Relaxed structures: P-421m BaTe3(001) on Pm-3m PbTiO3(100)

1 cell of BaTe3(001) on 4 of PbTiO3(100), with [100] along [010]; the film is strained by −1.4% and −1.4% in the plane and +1.4% along its normal. The learned potential PET-MAD placed the film on the substrate, for up to three pairs of terminations. DFT then relaxed up to 6 Å on each side of the interface, with the rest of the substrate held and the rest of the film rigid, and the same atoms of each slab alone.

The interface (10 Ba, 60 O, 20 Pb, 30 Te and 20 Ti atoms), relaxed in r2SCAN+rVV10:
140
Lattice="7.8592 0 0 0 7.8592 0 0 0 56" pbc="T T F"
O 2.028 0.051 6.536
O 5.957 0.051 6.536
O 0.057 2.022 6.532
O 3.987 2.022 6.532
O 2.028 3.98 6.536
O 5.957 3.98 6.536
O 0.057 5.951 6.532
O 3.987 5.951 6.532
Ti 1.885 1.895 6.676
Ti 5.815 1.895 6.676
Ti 1.885 5.824 6.676
Ti 5.815 5.824 6.676
Pb 3.807 3.829 8.368
Pb 7.737 3.829 8.368
Pb 3.807 7.758 8.368
Pb 7.737 7.758 8.368
O 2.018 2.011 8.501
O 5.947 2.011 8.501
O 2.018 5.941 8.501
O 5.947 5.941 8.501
O 2.021 0.035 10.501
O 5.951 0.035 10.501
Ti 1.895 1.903 10.521
Ti 5.824 1.903 10.521
O 0.043 2.012 10.499
O 3.972 2.012 10.499
O 2.021 3.965 10.501
O 5.951 3.965 10.501
Ti 1.895 5.833 10.521
Ti 5.824 5.833 10.521
O 0.043 5.941 10.499
O 3.972 5.941 10.499
Pb 0 0 12.441
Pb 3.93 0 12.441
O 1.965 1.965 12.441
O 5.894 1.965 12.441
Pb 0 3.93 12.441
Pb 3.93 3.93 12.441
O 1.965 5.894 12.441
O 5.894 5.894 12.441
O 1.965 0 14.406
O 5.894 0 14.406
O 0 1.965 14.406
Ti 1.965 1.965 14.406
O 3.93 1.965 14.406
Ti 5.894 1.965 14.406
O 1.965 3.93 14.406
O 5.894 3.93 14.406
O 0 5.894 14.406
Ti 1.965 5.894 14.406
O 3.93 5.894 14.406
Ti 5.894 5.894 14.406
Pb 0 0 16.371
Pb 3.93 0 16.371
O 1.965 1.965 16.371
O 5.894 1.965 16.371
Pb 0 3.93 16.371
Pb 3.93 3.93 16.371
O 1.965 5.894 16.371
O 5.894 5.894 16.371
O 1.965 0 18.336
O 5.894 0 18.336
O 0 1.965 18.336
Ti 1.965 1.965 18.336
O 3.93 1.965 18.336
Ti 5.894 1.965 18.336
O 1.965 3.93 18.336
O 5.894 3.93 18.336
O 0 5.894 18.336
Ti 1.965 5.894 18.336
O 3.93 5.894 18.336
Ti 5.894 5.894 18.336
O 1.902 1.981 20.315
O 5.879 2.013 20.318
Pb 0.092 3.841 20.256
Pb 4.024 3.844 20.259
O 5.842 5.909 20.313
O 1.947 5.956 20.308
Pb 0.087 7.772 20.253
Pb 4.017 7.771 20.257
O 5.478 0.02 22.221
O 3.901 2.376 22.219
O 1.57 3.957 22.212
O 7.836 6.298 22.219
Ti 2.065 1.88 22.326
Ti 5.985 1.862 22.322
Ti 2.061 5.788 22.31
Ti 5.998 5.791 22.325
O 2.288 0.027 22.403
O 7.836 1.644 22.417
O 6.186 3.938 22.402
O 3.92 5.59 22.399
O 5.585 1.812 24.179
O 2.092 2.251 24.184
Pb 4.079 3.607 24.214
O 1.718 5.792 24.157
O 6.02 6.168 24.18
Pb 0.149 7.542 24.201
Pb 4.228 7.679 24.188
Pb 0.332 3.785 24.252
Te 6.504 2.038 27.153
Te 1.735 5.097 27.245
Te 0.195 3.508 28.951
Ba 4.147 3.536 29.305
Ba 0.179 7.497 29.294
Te 4.145 7.458 30.043
Te 2.503 1.236 31.572
Te 5.78 5.824 31.578
Te 6.442 1.907 31.682
Te 1.825 5.151 31.671
Te 0.212 3.529 33.281
Ba 4.142 3.529 33.868
Ba 0.212 7.46 33.87
Te 4.135 7.463 34.453
Te 2.546 1.227 36.088
Te 6.446 1.932 36.139
Te 1.836 5.127 36.138
Te 5.735 5.841 36.082
Te 0.212 3.529 37.767
Ba 4.142 3.529 38.354
Ba 0.212 7.46 38.357
Te 4.135 7.463 38.94
Te 2.546 1.227 40.575
Te 6.446 1.932 40.625
Te 1.836 5.127 40.624
Te 5.735 5.841 40.569
Te 0.212 3.529 42.254
Ba 4.142 3.529 42.841
Ba 0.212 7.46 42.843
Te 4.135 7.463 43.426
Te 2.502 1.241 45.039
Te 5.777 5.827 45.033
Te 6.407 1.864 45.064
Te 1.873 5.197 45.054
Te 0.211 3.532 46.56
Ba 4.137 3.53 47.35
Ba 0.203 7.467 47.357
Te 4.132 7.451 47.837
Te 2.552 1.193 49.479
Te 5.733 5.86 49.475

The strained slab of P-421m BaTe3(001) alone (10 Ba and 30 Te atoms), relaxed in r2SCAN+rVV10:
40
Lattice="7.8592 0 0 0 7.8592 0 0 0 35.84" pbc="T T F"
Te 6.462 1.918 6.791
Te 1.799 5.12 6.791
Te 0.202 3.517 8.396
Ba 4.14 3.529 8.874
Ba 0.207 7.453 8.874
Te 4.15 7.442 9.625
Te 2.507 1.223 11.139
Te 6.458 1.899 11.238
Te 1.827 5.13 11.235
Te 5.782 5.807 11.154
Te 0.216 3.512 12.846
Ba 4.146 3.511 13.433
Ba 0.216 7.443 13.435
Te 4.139 7.445 14.018
Te 5.74 5.823 15.647
Te 2.55 1.209 15.653
Te 6.45 1.915 15.704
Te 1.84 5.109 15.703
Te 0.216 3.512 17.333
Ba 4.146 3.511 17.919
Ba 0.216 7.443 17.922
Te 4.139 7.445 18.505
Te 2.55 1.209 20.14
Te 5.74 5.823 20.134
Te 6.45 1.915 20.19
Te 1.84 5.109 20.189
Te 0.216 3.512 21.819
Ba 4.146 3.511 22.406
Ba 0.216 7.443 22.409
Te 4.139 7.445 22.991
Te 2.507 1.224 24.604
Te 6.411 1.846 24.629
Te 1.877 5.179 24.619
Te 5.781 5.809 24.599
Te 0.215 3.514 26.125
Ba 4.141 3.513 26.915
Ba 0.208 7.45 26.922
Te 4.136 7.433 27.402
Te 2.556 1.175 29.044
Te 5.737 5.842 29.04

The interface (10 Ba, 60 O, 20 Pb, 30 Te and 20 Ti atoms), relaxed in r2SCAN+rVV10:
140
Lattice="7.8592 0 0 0 7.8592 0 0 0 56" pbc="T T F"
Pb 0.438 0.048 6.676
Pb 4.368 0.048 6.676
O 1.829 1.958 6.661
O 5.758 1.958 6.661
Pb 0.438 3.977 6.676
Pb 4.368 3.977 6.676
O 1.829 5.888 6.661
O 5.758 5.888 6.661
Ti 2.093 1.986 8.535
Ti 6.023 1.986 8.535
O 1.842 3.921 8.544
O 5.772 3.921 8.544
Ti 2.093 5.916 8.535
Ti 6.023 5.916 8.535
O 1.842 7.851 8.544
O 5.772 7.851 8.544
O 3.89 1.934 8.582
O 7.82 1.934 8.582
O 3.89 5.864 8.582
O 7.82 5.864 8.582
Pb 0.21 0.032 10.59
Pb 4.139 0.032 10.59
O 1.879 1.951 10.558
O 5.808 1.951 10.558
Pb 0.21 3.962 10.59
Pb 4.139 3.962 10.59
O 1.879 5.88 10.558
O 5.808 5.88 10.558
O 1.965 0 12.518
O 5.894 0 12.518
O 0 1.965 12.518
Ti 1.965 1.965 12.518
O 3.93 1.965 12.518
Ti 5.894 1.965 12.518
O 1.965 3.93 12.518
O 5.894 3.93 12.518
O 0 5.894 12.518
Ti 1.965 5.894 12.518
O 3.93 5.894 12.518
Ti 5.894 5.894 12.518
Pb 0 0 14.483
Pb 3.93 0 14.483
O 1.965 1.965 14.483
O 5.894 1.965 14.483
Pb 0 3.93 14.483
Pb 3.93 3.93 14.483
O 1.965 5.894 14.483
O 5.894 5.894 14.483
O 1.965 0 16.448
O 5.894 0 16.448
O 0 1.965 16.448
Ti 1.965 1.965 16.448
O 3.93 1.965 16.448
Ti 5.894 1.965 16.448
O 1.965 3.93 16.448
O 5.894 3.93 16.448
O 0 5.894 16.448
Ti 1.965 5.894 16.448
O 3.93 5.894 16.448
Ti 5.894 5.894 16.448
Pb 0 0 18.413
Pb 3.93 0 18.413
O 1.965 1.965 18.413
O 5.894 1.965 18.413
Pb 0 3.93 18.413
Pb 3.93 3.93 18.413
O 1.965 5.894 18.413
O 5.894 5.894 18.413
O 3.961 1.897 20.34
Ti 1.897 2.035 20.329
Ti 5.846 2.047 20.348
Ti 1.883 5.943 20.348
Ti 5.845 5.946 20.332
O 2.019 7.828 20.342
O 0.027 1.925 20.376
O 2.017 3.903 20.374
O 5.907 3.904 20.353
O 0.026 5.87 20.352
O 3.962 5.883 20.357
O 5.92 7.827 20.355
Pb 3.858 0.071 22.226
O 2.086 1.849 22.332
O 5.859 1.87 22.372
O 2.06 5.927 22.372
O 5.868 5.924 22.369
Pb 7.732 0.108 22.518
Pb 3.825 4.061 22.518
Pb 7.795 3.995 22.678
Ti 1.939 1.994 24.141
O 0.073 1.936 24.189
Ti 5.762 2.026 24.226
O 1.994 3.859 24.192
Ti 1.904 6.028 24.226
Ti 5.792 6.001 24.185
O 5.943 3.898 24.277
O 0.034 5.848 24.28
O 3.959 1.947 24.431
O 3.964 5.833 24.4
O 1.986 7.832 24.425
O 5.958 7.828 24.404
Te 6.417 1.954 27.235
Te 2.003 5.405 27.232
Te 0.212 3.747 28.604
Ba 4.196 3.707 29.26
Ba 0.284 7.648 29.266
Te 4.162 7.684 29.982
Te 2.525 1.46 31.512
Te 5.806 6.038 31.496
Te 6.488 2.128 31.602
Te 1.855 5.355 31.598
Te 0.233 3.753 33.209
Ba 4.163 3.752 33.796
Ba 0.233 7.683 33.798
Te 4.156 7.686 34.381
Te 2.566 1.45 36.016
Te 5.756 6.064 36.01
Te 6.467 2.156 36.067
Te 1.857 5.35 36.066
Te 0.233 3.753 37.696
Ba 4.163 3.752 38.283
Ba 0.233 7.683 38.285
Te 4.156 7.686 38.868
Te 2.566 1.45 40.503
Te 5.756 6.064 40.497
Te 6.467 2.156 40.553
Te 1.857 5.35 40.553
Te 0.233 3.753 42.182
Ba 4.163 3.752 42.769
Ba 0.233 7.683 42.772
Te 4.156 7.686 43.355
Te 2.523 1.464 44.968
Te 6.428 2.087 44.992
Te 1.894 5.42 44.982
Te 5.798 6.05 44.962
Te 0.232 3.755 46.489
Ba 4.158 3.754 47.278
Ba 0.225 7.691 47.285
Te 4.153 7.674 47.765
Te 2.573 1.416 49.407
Te 5.754 6.083 49.403
